Relaxed point defects in HfInRuIr (P42/mmc)

Each is one defect in a periodic cell, named by the atoms that it adds and removes. Nearby atoms may have rearranged, and its site needn't be the most stable one. Unless it was free, the lattice is the bulk crystal's, which may come from another functional.

One interstitial H atom (HHf8In8Ir8Ru8), relaxed in r2SCAN with the lattice free:
33
Lattice="9.0368 0 0 0 9.0541 0 -4.5184 -4.527 6.5572" pbc="T T T"
Hf 4.529 2.262 0.01
Hf 4.529 6.776 0.01
In 2.258 9.046 0.009
In 6.801 9.046 0.009
Ru 0.011 -0.008 1.628
Ru 4.529 -0.008 1.636
Ir 2.264 2.262 1.638
Ir 6.795 2.262 1.638
Ru 0.011 4.519 1.571
Ir 2.264 6.775 1.638
Ir 6.795 6.775 1.638
Ru 4.529 4.519 1.652
In 4.529 -2.263 3.277
In 0.011 -2.205 3.277
Hf 2.281 -0.008 3.277
Hf 6.777 -0.008 3.277
In 0.011 2.189 3.277
In 4.529 2.246 3.277
H 0.011 4.519 3.277
Hf 2.305 4.519 3.277
Hf 6.753 4.519 3.277
Ir -2.242 -2.279 4.917
Ir 2.264 -2.279 4.917
Ru 0.011 -0.008 4.927
Ru 4.529 -0.008 4.919
Ir -2.242 2.262 4.917
Ir 2.264 2.262 4.917
Ru 4.529 4.519 4.903
Ru 0.011 4.519 4.984
Hf -4.508 -2.278 6.545
In -2.236 -0.008 6.546
In 2.258 -0.008 6.546
Hf -4.508 2.262 6.545
